Relaxed point defects in AgZnGaTe3 (C2221)

Each is one defect in a periodic cell, named by the atoms that it adds and removes. Nearby atoms may have rearranged, and its site needn't be the most stable one. Unless it was free, the lattice is the bulk crystal's, which may come from another functional.

Ga in place of one Zn atom (Ag18Ga19Te54Zn17, charge +1), relaxed in r2SCAN+rVV10:
108
Lattice="9.4248 -9.0837 -6.1859 9.4248 9.0837 -6.1859 9.4248 -9.0837 12.3719" pbc="T T T"
Te 17.239 -3.059 -9.372
Te 14.218 -0.006 -9.275
Zn 12.584 4.568 -7.75
Zn 15.695 -4.517 -7.719
Ag 12.577 -1.587 -7.738
Ag 18.869 -1.577 -7.725
Ga 15.724 1.509 -7.737
Te 11.029 -5.999 -6.281
Te 17.316 -6.005 -6.274
Te 14.178 3.075 -6.276
Te 10.946 -0.007 -6.172
Te 17.215 -0.007 -6.193
Te 14.181 -3.076 -6.096
Te 20.456 -3.077 -6.08
Te 11.035 6.023 -6.092
Ag 9.42 -7.486 -4.637
Ag 15.694 -7.502 -4.631
Zn 12.567 -4.604 -4.642
Zn 18.849 -4.6 -4.626
Ga 9.426 -1.521 -4.643
Ga 15.707 -1.504 -4.638
Ag 12.571 1.585 -4.633
Ga 9.42 4.499 -4.64
Te 10.959 -3.083 -3.192
Te 17.237 -3.074 -3.187
Te 11.054 -9.059 -3.082
Te 17.341 -9.08 -3.093
Te 7.907 -0.013 -3.107
Te 14.199 0.004 -3.084
Te 7.815 -5.994 -2.999
Te 14.097 -5.999 -2.992
Te 20.384 -5.999 -2.993
Te 4.671 3.076 -3.004
Te 10.947 3.079 -2.994
Ga 25.129 -7.559 -1.572
Ag 18.849 -1.58 -1.552
Ag 15.709 -10.661 -1.542
Ga 12.575 -7.564 -1.525
Ga 18.849 -7.572 -1.549
Zn 9.428 -4.48 -1.545
Zn 15.705 -4.473 -1.541
Zn 21.993 -4.472 -1.55
Ag 6.276 -1.59 -1.544
Ag 12.561 -1.586 -1.55
Ga 3.13 1.508 -1.541
Ga 9.379 1.475 -1.533
Ga 15.714 1.513 -1.548
Zn 12.581 4.646 -1.533
Te 11.027 -6.003 -0.083
Te 17.31 -6.005 -0.098
Te 23.599 -6.002 -0.101
Te 14.158 3.076 -0.106
Te 14.076 -9.081 0.007
Te 20.355 -9.082 -0.005
Te 26.643 -9.062 -0.017
Te 4.637 -0.008 -0.005
Te 10.936 0.009 -0.013
Te 17.216 0.004 -0.004
Te 17.317 -12.154 0.1
Te 7.892 -3.075 0.091
Te 14.169 -3.071 0.095
Te 20.458 -3.073 0.091
Zn 15.699 -13.681 1.539
Ga 18.854 -10.586 1.549
Ga 25.118 -10.558 1.494
Ag 22 -7.509 1.542
Zn 6.297 -4.604 1.544
Zn 12.569 -4.598 1.548
Zn 18.843 -4.599 1.53
Ga 9.418 -1.497 1.539
Ga 15.699 -1.495 1.533
Ag 12.558 1.59 1.548
Ga 12.569 -10.578 1.555
Ag 9.419 -7.503 1.554
Ag 15.712 -7.496 1.556
Ga 3.155 -1.473 1.595
Te 14.1 -12.155 2.994
Te 20.383 -12.158 3.001
Te 4.681 -3.078 2.99
Te 10.954 -3.073 2.986
Te 17.24 -3.076 2.986
Te 11.062 -9.076 3.099
Te 17.341 -9.078 3.105
Te 14.199 0.005 3.087
Te 17.244 -15.076 3.176
Te 7.821 -6 3.191
Te 14.109 -6.005 3.199
Te 20.382 -6.001 3.18
Zn 18.848 -13.559 4.638
Ag 15.711 -10.669 4.638
Ga 12.565 -7.572 4.644
Ga 18.898 -7.609 4.623
Zn 9.427 -4.47 4.639
Zn 15.694 -4.443 4.624
Ag 12.561 -1.579 4.625
Ag 18.83 -1.582 4.629
Te 11.028 -6.003 6.094
Te 17.322 -6.015 6.089
Te 14.077 -9.082 6.181
Te 17.315 -12.161 6.281
Te 14.17 -3.076 6.281
Zn 15.702 -13.684 7.728
Ga 12.563 -10.589 7.726
Ag 9.426 -7.504 7.738
Ag 15.697 -7.507 7.74
Zn 12.556 -4.602 7.735
Te 14.093 -12.156 9.185
Te 11.062 -9.091 9.286

One Ag vacancy (Ag17Ga18Te54Zn18, charge -1), relaxed in r2SCAN+rVV10:
107
Lattice="9.4248 -9.0837 -6.1859 9.4248 9.0837 -6.1859 9.4248 -9.0837 12.3719" pbc="T T T"
Te 17.244 -3.053 -9.367
Te 14.214 -0.003 -9.274
Ag 18.938 -1.484 -7.832
Ga 15.756 1.546 -7.792
Zn 15.706 -4.461 -7.741
Ag 12.58 -1.578 -7.729
Zn 12.571 4.62 -7.718
Te 17.318 -6.001 -6.289
Te 14.196 3.078 -6.305
Te 10.898 -6.164 -6.153
Te 10.928 0.002 -6.183
Te 17.208 -0.016 -6.216
Te 14.154 -3.103 -6.08
Te 20.439 -3.045 -6.121
Te 11.032 6.032 -6.094
Zn 12.493 -4.662 -4.688
Zn 18.85 -4.589 -4.655
Ga 15.703 -1.509 -4.661
Ag 12.581 1.594 -4.652
Ag 15.69 -7.491 -4.646
Ga 9.423 -1.518 -4.641
Zn 9.424 4.515 -4.64
Te 10.964 -8.908 -3.271
Te 10.953 -3.088 -3.186
Te 17.236 -3.077 -3.194
Te 17.347 -9.078 -3.11
Te 7.954 -6.165 -3.125
Te 7.923 0 -3.092
Te 14.209 0.001 -3.098
Te 14.076 -6.003 -3.001
Te 20.382 -5.992 -2.997
Te 4.656 3.079 -2.969
Te 10.963 3.088 -3.009
Ag 15.711 -10.66 -1.551
Ga 12.509 -7.615 -1.603
Zn 9.367 -4.549 -1.609
Zn 15.692 -4.49 -1.563
Ag 12.569 -1.588 -1.559
Ag 18.853 -1.589 -1.552
Ga 9.431 1.514 -1.556
Ga 18.85 -7.577 -1.548
Ga 25.191 -7.615 -1.494
Zn 22.006 -4.487 -1.527
Ag 6.277 -1.58 -1.546
Ga 3.097 1.545 -1.483
Ga 15.711 1.508 -1.549
Zn 12.566 4.616 -1.548
Te 11.027 -6.011 -0.111
Te 17.317 -5.993 -0.094
Te 23.622 -6.006 -0.092
Te 14.171 3.079 -0.095
Te 14.048 -9.075 -0.027
Te 20.356 -9.078 0.012
Te 4.638 -0.005 -0.002
Te 10.935 0.004 -0.004
Te 17.214 -0.001 0.002
Te 17.317 -12.162 0.096
Te 7.896 -3.095 0.072
Te 14.181 -3.073 0.101
Te 20.467 -3.07 0.104
Te 26.736 -8.907 0.177
Ga 12.566 -10.588 1.53
Ga 25.181 -10.535 1.51
Ag 9.411 -7.515 1.532
Ag 15.7 -7.507 1.534
Zn 6.269 -4.586 1.534
Zn 12.554 -4.611 1.528
Ga 9.421 -1.516 1.527
Zn 15.714 -13.697 1.557
Ga 18.856 -10.602 1.561
Ag 22.006 -7.493 1.559
Zn 18.847 -4.581 1.56
Ga 3.096 -1.452 1.588
Ga 15.707 -1.503 1.562
Ag 12.572 1.574 1.562
Te 14.091 -12.16 2.99
Te 20.384 -12.176 3.022
Te 4.66 -3.058 2.993
Te 10.959 -3.077 2.994
Te 17.256 -3.046 3.03
Te 11.067 -9.08 3.091
Te 17.344 -9.081 3.092
Te 14.224 0.007 3.121
Te 17.245 -15.088 3.204
Te 7.809 -6 3.178
Te 14.1 -5.999 3.187
Te 20.381 -5.996 3.196
Ag 15.71 -10.674 4.644
Ga 12.572 -7.576 4.646
Ga 18.849 -7.572 4.646
Zn 9.427 -4.485 4.637
Zn 15.71 -4.472 4.644
Ag 12.566 -1.584 4.646
Zn 18.911 -13.63 4.701
Ag 18.759 -1.489 4.741
Te 11.036 -6.005 6.102
Te 17.313 -6.003 6.103
Te 14.073 -9.088 6.195
Te 17.321 -12.174 6.279
Te 14.194 -3.061 6.292
Zn 12.578 -4.593 7.745
Zn 15.779 -13.751 7.781
Ga 12.576 -10.593 7.765
Ag 9.436 -7.519 7.758
Ag 15.694 -7.493 7.753
Te 14.126 -12.19 9.179
Te 11.069 -9.101 9.316

Zn in place of one Ga atom (Ag18Ga17Te54Zn19, charge -1), relaxed in r2SCAN+rVV10:
108
Lattice="9.4248 -9.0837 -6.1859 9.4248 9.0837 -6.1859 9.4248 -9.0837 12.3719" pbc="T T T"
Te 17.241 -3.089 -9.378
Te 14.209 -0.006 -9.282
Zn 15.703 -4.479 -7.723
Ag 12.554 -1.568 -7.736
Ag 18.844 -1.587 -7.733
Ga 15.715 1.513 -7.744
Zn 12.576 4.602 -7.739
Te 11.03 -5.996 -6.282
Te 17.319 -5.995 -6.272
Te 14.185 3.082 -6.281
Te 10.933 0.003 -6.185
Te 17.208 -0.002 -6.186
Te 14.162 -3.082 -6.089
Te 20.455 -3.083 -6.092
Te 11.037 5.999 -6.088
Ag 12.557 1.584 -4.656
Ag 9.422 -7.495 -4.636
Ag 15.711 -7.505 -4.638
Zn 12.542 -4.584 -4.596
Zn 18.842 -4.601 -4.633
Zn 9.426 -1.485 -4.643
Ga 15.689 -1.505 -4.644
Zn 9.425 4.462 -4.641
Te 10.95 -3.066 -3.2
Te 17.231 -3.075 -3.186
Te 11.06 -9.078 -3.079
Te 17.347 -9.095 -3.098
Te 7.914 -0.007 -3.091
Te 14.191 0.002 -3.091
Te 7.815 -5.994 -2.994
Te 14.112 -6.014 -2.995
Te 20.378 -6.01 -2.995
Te 4.664 3.087 -2.995
Te 10.952 3.068 -2.99
Ag 15.707 -10.676 -1.55
Ga 25.121 -7.576 -1.553
Zn 9.475 -4.471 -1.568
Ag 12.554 -1.608 -1.555
Ga 9.374 1.487 -1.57
Ga 15.7 1.499 -1.555
Zn 12.559 4.595 -1.559
Ga 12.578 -7.575 -1.537
Ga 18.847 -7.588 -1.545
Zn 15.707 -4.485 -1.537
Zn 21.991 -4.488 -1.545
Ag 6.288 -1.57 -1.541
Ag 18.849 -1.588 -1.548
Ga 3.134 1.517 -1.536
Te 11.031 -6.023 -0.078
Te 17.316 -6.012 -0.088
Te 23.586 -6.02 -0.09
Te 14.168 3.074 -0.099
Te 14.076 -9.092 0.004
Te 20.35 -9.094 0.004
Te 26.636 -9.081 -0.011
Te 4.638 -0.004 0.004
Te 10.926 0.009 -0.014
Te 17.206 -0.006 -0.005
Te 17.316 -12.164 0.101
Te 7.902 -3.089 0.089
Te 14.177 -3.075 0.104
Te 20.466 -3.073 0.096
Zn 15.701 -13.695 1.547
Ga 12.562 -10.596 1.543
Ga 25.138 -10.589 1.547
Zn 6.292 -4.598 1.538
Zn 18.853 -4.598 1.544
Ga 3.134 -1.502 1.55
Ga 9.429 -1.506 1.524
Ga 15.708 -1.512 1.55
Ag 12.556 1.573 1.545
Ga 18.842 -10.589 1.566
Ag 9.42 -7.512 1.561
Ag 15.71 -7.509 1.562
Ag 21.982 -7.507 1.555
Zn 12.573 -4.612 1.55
Te 14.088 -12.166 2.989
Te 20.368 -12.172 3.006
Te 4.672 -3.081 2.989
Te 10.953 -3.084 2.989
Te 17.239 -3.085 3.002
Te 11.068 -9.09 3.1
Te 17.344 -9.079 3.107
Te 14.196 -0.009 3.092
Te 17.239 -15.103 3.18
Te 7.813 -6.005 3.192
Te 14.101 -6.008 3.2
Te 20.376 -5.991 3.182
Ag 15.705 -10.69 4.641
Zn 9.423 -4.481 4.638
Ag 12.562 -1.596 4.642
Ag 18.852 -1.589 4.638
Zn 18.801 -13.552 4.666
Ga 12.571 -7.583 4.651
Ga 18.895 -7.595 4.658
Zn 15.714 -4.489 4.654
Te 11.025 -6.008 6.091
Te 17.317 -6.018 6.086
Te 14.081 -9.079 6.188
Te 17.319 -12.144 6.29
Te 14.174 -3.082 6.291
Zn 15.734 -13.667 7.689
Ga 12.582 -10.588 7.738
Ag 9.421 -7.512 7.732
Zn 12.551 -4.6 7.744
Ag 15.713 -7.503 7.762
Te 14.111 -12.167 9.181
Te 11.065 -9.085 9.282

One Zn vacancy (Ag18Ga18Te54Zn17, charge -2), relaxed in r2SCAN+rVV10:
107
Lattice="9.4248 -9.0837 -6.1859 9.4248 9.0837 -6.1859 9.4248 -9.0837 12.3719" pbc="T T T"
Te 17.315 -3.25 -9.538
Te 14.197 -0.006 -9.274
Zn 15.785 -4.403 -7.789
Ag 18.753 -1.688 -7.829
Ag 12.548 -1.577 -7.719
Ga 15.686 1.496 -7.716
Zn 12.495 4.678 -7.677
Te 11.036 -6.035 -6.276
Te 17.324 -6.022 -6.297
Te 14.146 3.062 -6.284
Te 10.909 0.022 -6.202
Te 17.22 -0.042 -6.217
Te 14.179 -3.093 -6.102
Te 20.446 -3.098 -6.129
Te 10.966 5.834 -5.929
Zn 18.84 -4.615 -4.668
Ag 9.423 -7.551 -4.638
Ag 15.724 -7.504 -4.648
Zn 12.565 -4.607 -4.648
Ga 9.422 -1.47 -4.64
Ga 15.699 -1.512 -4.649
Ag 12.476 1.646 -4.57
Te 10.95 -3.082 -3.198
Te 17.232 -3.094 -3.191
Te 11.067 -9.154 -3.111
Te 17.35 -9.107 -3.093
Te 7.942 0.026 -3.079
Te 14.187 0.01 -3.119
Te 10.822 3.203 -3.074
Te 7.812 -6.03 -3.003
Te 14.091 -6.027 -2.999
Te 20.376 -6.016 -3.004
Te 4.702 3.07 -2.996
Ag 15.706 -10.7 -1.558
Ga 12.546 -7.631 -1.581
Zn 9.421 -4.497 -1.557
Ag 6.304 -1.576 -1.567
Ag 12.583 -1.598 -1.559
Ag 18.849 -1.603 -1.552
Ga 3.167 1.496 -1.566
Ga 9.526 1.558 -1.581
Zn 12.522 4.494 -1.614
Ga 18.849 -7.592 -1.547
Ga 25.157 -7.629 -1.51
Zn 15.705 -4.505 -1.549
Zn 21.995 -4.503 -1.546
Ga 15.7 1.483 -1.549
Te 11.035 -6.032 -0.113
Te 17.323 -6.015 -0.087
Te 23.605 -6.03 -0.094
Te 14.181 3.063 -0.097
Te 26.636 -9.156 0.017
Te 14.063 -9.107 -0.005
Te 20.355 -9.104 -0.007
Te 4.657 -0.004 -0.005
Te 10.941 -0.025 0.005
Te 17.21 -0.02 0.002
Te 17.324 -12.191 0.094
Te 7.888 -3.101 0.095
Te 14.179 -3.096 0.1
Te 20.465 -3.093 0.095
Ga 3.111 -1.586 1.438
Ga 12.54 -10.626 1.519
Ag 9.417 -7.534 1.53
Ag 15.696 -7.522 1.539
Zn 6.249 -4.62 1.543
Zn 12.566 -4.637 1.543
Ga 9.435 -1.528 1.538
Zn 15.708 -13.713 1.551
Ga 18.846 -10.607 1.551
Ag 21.975 -7.507 1.562
Zn 18.86 -4.614 1.581
Ga 15.733 -1.544 1.568
Ag 12.581 1.559 1.555
Ga 25.169 -10.671 1.654
Te 14.093 -12.175 2.991
Te 20.383 -12.186 2.998
Te 4.664 -3.093 2.993
Te 10.954 -3.11 2.998
Te 17.249 -3.099 3.036
Te 11.07 -9.101 3.091
Te 17.338 -9.107 3.083
Te 14.217 -0.024 3.099
Te 17.239 -15.114 3.205
Te 7.811 -6.033 3.176
Te 14.097 -6.02 3.192
Te 20.376 -6.022 3.207
Ag 15.698 -10.682 4.644
Ga 12.58 -7.6 4.642
Zn 9.426 -4.524 4.638
Ag 12.575 -1.62 4.647
Zn 18.854 -13.583 4.653
Ga 18.749 -7.526 4.675
Zn 15.755 -4.588 4.712
Ag 18.947 -1.694 4.733
Te 11.036 -6.037 6.101
Te 14.092 -9.076 6.209
Te 17.451 -5.885 6.169
Te 17.323 -12.167 6.292
Te 14.187 -3.092 6.289
Zn 15.703 -13.692 7.737
Ga 12.578 -10.597 7.736
Ag 15.789 -7.435 7.666
Zn 12.593 -4.618 7.732
Ag 9.432 -7.535 7.756
Te 14.095 -12.176 9.193
Te 11.059 -9.128 9.308
